Relaxed structures from a DFT study of AlH3Cl adsorbed on Al-terminated Al3Ta(110)

They can include metastable forms and reference structures, such as a clean host or a free molecule. Learned potentials proposed many of the starting structures, and made any amorphous part.

A slab (Al67ClH3Ta18), relaxed in rev-vdW-DF2 with the first 48 atoms held:
89
Lattice="10.8783 0 0 -2.7196 12.8247 0 0 0 25" pbc="T T F"
Al 1.36 2.138 6
Al 4.079 2.138 6
Al 6.799 2.138 6
Al 9.518 2.138 6
Al -1.36 6.412 6
Al 1.36 6.412 6
Al 4.079 6.412 6
Al 6.799 6.412 6
Al -1.36 10.687 6
Al 1.36 10.687 6
Al 4.079 10.687 6
Al 6.799 10.687 6
Al 0 0 7.36
Ta 2.72 0 7.36
Al 5.439 0 7.36
Ta 8.159 0 7.36
Ta 0 4.275 7.36
Al 2.72 4.275 7.36
Ta 5.439 4.275 7.36
Al 8.159 4.275 7.36
Al 0 8.55 7.36
Ta 2.72 8.55 7.36
Al 5.439 8.55 7.36
Ta 8.159 8.55 7.36
Al 1.36 2.138 8.72
Al 4.079 2.138 8.72
Al 6.799 2.138 8.72
Al 9.518 2.138 8.72
Al -1.36 6.412 8.72
Al 1.36 6.412 8.72
Al 4.079 6.412 8.72
Al 6.799 6.412 8.72
Al -1.36 10.687 8.72
Al 1.36 10.687 8.72
Al 4.079 10.687 8.72
Al 6.799 10.687 8.72
Ta 0 0 10.079
Al 2.72 0 10.079
Ta 5.439 0 10.079
Al 8.159 0 10.079
Al 0 4.275 10.079
Ta 2.72 4.275 10.079
Al 5.439 4.275 10.079
Ta 8.159 4.275 10.079
Ta 0 8.55 10.079
Al 2.72 8.55 10.079
Ta 5.439 8.55 10.079
Al 8.159 8.55 10.079
Al 1.357 2.146 11.403
Al 4.08 2.144 11.401
Al 6.798 2.135 11.422
Al 9.519 2.134 11.439
Al 1.36 6.414 11.419
Al 4.08 6.423 11.42
Al 6.796 6.414 11.424
Al 9.517 6.403 11.42
Al -1.362 10.682 11.397
Al 1.36 10.679 11.399
Al 4.08 10.691 11.44
Al 6.8 10.688 11.415
Ta 5.449 12.821 12.698
Ta 0.005 4.266 12.799
Ta 5.431 4.268 12.807
Ta 2.715 8.569 12.808
Ta 8.161 8.56 12.803
Ta -0.004 12.823 12.764
Al 0.001 0.006 12.946
Al 5.439 0 12.917
Al 2.717 4.286 13.002
Al 0 8.537 12.997
Al 8.159 4.205 13.1
Al 5.438 8.621 13.103
Al 1.368 2.136 14.032
Al 4.051 2.132 14.027
Al -1.338 10.688 14.018
Al 1.347 10.693 14.024
Al 6.746 2.075 14.14
Al 1.36 6.414 14.055
Al 4.085 6.419 14.058
Al 6.8 6.414 14.057
Al 9.511 6.408 14.057
Al 6.837 10.739 14.124
Al 9.545 2.072 14.182
Al 4.054 10.802 14.183
Al 8.069 0.103 15.413
H 6.898 1.346 15.826
H 9.254 1.495 15.802
H 4.124 11.596 15.775
Cl 6.842 11.479 16.472

A slab (Al67ClH3Ta18), relaxed in rev-vdW-DF2 with the first 48 atoms held:
89
Lattice="10.8783 0 0 -2.7196 12.8247 0 0 0 25" pbc="T T F"
Al 1.36 2.138 6
Al 4.079 2.138 6
Al 6.799 2.138 6
Al 9.518 2.138 6
Al -1.36 6.412 6
Al 1.36 6.412 6
Al 4.079 6.412 6
Al 6.799 6.412 6
Al -1.36 10.687 6
Al 1.36 10.687 6
Al 4.079 10.687 6
Al 6.799 10.687 6
Al 0 0 7.36
Ta 2.72 0 7.36
Al 5.439 0 7.36
Ta 8.159 0 7.36
Ta 0 4.275 7.36
Al 2.72 4.275 7.36
Ta 5.439 4.275 7.36
Al 8.159 4.275 7.36
Al 0 8.55 7.36
Ta 2.72 8.55 7.36
Al 5.439 8.55 7.36
Ta 8.159 8.55 7.36
Al 1.36 2.138 8.72
Al 4.079 2.138 8.72
Al 6.799 2.138 8.72
Al 9.518 2.138 8.72
Al -1.36 6.412 8.72
Al 1.36 6.412 8.72
Al 4.079 6.412 8.72
Al 6.799 6.412 8.72
Al -1.36 10.687 8.72
Al 1.36 10.687 8.72
Al 4.079 10.687 8.72
Al 6.799 10.687 8.72
Ta 0 0 10.079
Al 2.72 0 10.079
Ta 5.439 0 10.079
Al 8.159 0 10.079
Al 0 4.275 10.079
Ta 2.72 4.275 10.079
Al 5.439 4.275 10.079
Ta 8.159 4.275 10.079
Ta 0 8.55 10.079
Al 2.72 8.55 10.079
Ta 5.439 8.55 10.079
Al 8.159 8.55 10.079
Al 1.361 2.142 11.413
Al 4.08 2.142 11.417
Al 6.798 2.133 11.415
Al 9.521 2.131 11.417
Al -1.358 6.412 11.409
Al 1.357 6.406 11.408
Al 4.078 6.41 11.411
Al 6.795 6.416 11.415
Al -1.361 10.681 11.395
Al 1.362 10.684 11.396
Al 4.08 10.695 11.415
Al 6.796 10.688 11.422
Ta 2.728 0 12.779
Ta 0.002 4.287 12.779
Ta 5.429 4.286 12.782
Ta 2.707 8.547 12.768
Ta 8.167 8.557 12.777
Al -2.685 12.78 12.944
Ta 5.46 12.813 12.916
Al 2.715 4.276 13.016
Al 8.146 4.328 12.995
Al -0.001 8.528 12.981
Al 5.445 8.549 13.019
Al 2.718 12.822 13.028
Al 9.517 2.251 14.039
Al 1.362 6.421 14.046
Al -1.328 10.658 14.018
Al 1.324 10.664 14.014
Al 1.356 2.132 14.054
Al 4.061 2.148 14.057
Al 6.769 2.23 14.059
Al -1.363 6.425 14.053
Al 4.073 6.422 14.053
Al 6.797 6.426 14.059
Al 4 10.572 14.107
Al 6.867 10.614 14.132
H 8.981 0.382 14.547
Al 5.017 12.371 15.675
H 4.009 10.959 15.812
Cl 6.815 11.168 16.498
H 7.25 0.606 16.758

A slab (Al67ClH3Ta18), relaxed in rev-vdW-DF2 with the first 48 atoms held:
89
Lattice="10.8783 0 0 -2.7196 12.8247 0 0 0 25" pbc="T T F"
Al 1.36 2.138 6
Al 4.079 2.138 6
Al 6.799 2.138 6
Al 9.518 2.138 6
Al -1.36 6.412 6
Al 1.36 6.412 6
Al 4.079 6.412 6
Al 6.799 6.412 6
Al -1.36 10.687 6
Al 1.36 10.687 6
Al 4.079 10.687 6
Al 6.799 10.687 6
Al 0 0 7.36
Ta 2.72 0 7.36
Al 5.439 0 7.36
Ta 8.159 0 7.36
Ta 0 4.275 7.36
Al 2.72 4.275 7.36
Ta 5.439 4.275 7.36
Al 8.159 4.275 7.36
Al 0 8.55 7.36
Ta 2.72 8.55 7.36
Al 5.439 8.55 7.36
Ta 8.159 8.55 7.36
Al 1.36 2.138 8.72
Al 4.079 2.138 8.72
Al 6.799 2.138 8.72
Al 9.518 2.138 8.72
Al -1.36 6.412 8.72
Al 1.36 6.412 8.72
Al 4.079 6.412 8.72
Al 6.799 6.412 8.72
Al -1.36 10.687 8.72
Al 1.36 10.687 8.72
Al 4.079 10.687 8.72
Al 6.799 10.687 8.72
Ta 0 0 10.079
Al 2.72 0 10.079
Ta 5.439 0 10.079
Al 8.159 0 10.079
Al 0 4.275 10.079
Ta 2.72 4.275 10.079
Al 5.439 4.275 10.079
Ta 8.159 4.275 10.079
Ta 0 8.55 10.079
Al 2.72 8.55 10.079
Ta 5.439 8.55 10.079
Al 8.159 8.55 10.079
Al 1.354 2.134 11.41
Al 4.081 2.134 11.41
Al 6.798 2.139 11.417
Al 9.515 2.144 11.411
Al -1.36 6.411 11.413
Al 1.359 6.415 11.415
Al 4.086 6.412 11.409
Al 6.8 6.407 11.409
Al -1.357 10.686 11.426
Al 1.361 10.693 11.412
Al 4.075 10.686 11.403
Al 6.796 10.676 11.4
Ta 8.153 0.005 12.776
Ta -0.001 4.284 12.784
Ta 5.449 4.279 12.783
Ta 8.15 8.538 12.779
Ta 2.732 8.551 12.768
Ta -0.022 12.823 12.887
Al 8.116 12.763 12.92
Al 2.737 4.331 12.994
Al 8.163 4.273 13.015
Al 5.439 8.533 12.99
Al 0.001 8.551 13.026
Al 2.723 12.823 13.023
Al 9.52 2.13 14.048
Al 1.372 2.268 14.034
Al 6.804 6.417 14.046
Al 4.121 10.671 14.025
Al 6.768 10.662 14.032
Al 6.813 2.146 14.058
Al 4.109 2.205 14.051
Al -1.356 6.415 14.054
Al 1.364 6.426 14.06
Al 4.082 6.426 14.053
Al -1.445 10.589 14.134
Al 1.461 10.589 14.104
H 1.666 0.367 14.406
Al 0.114 12.203 15.582
H 1.271 10.943 15.832
H -1.195 11.079 15.83
Cl 2.942 0.735 17.229
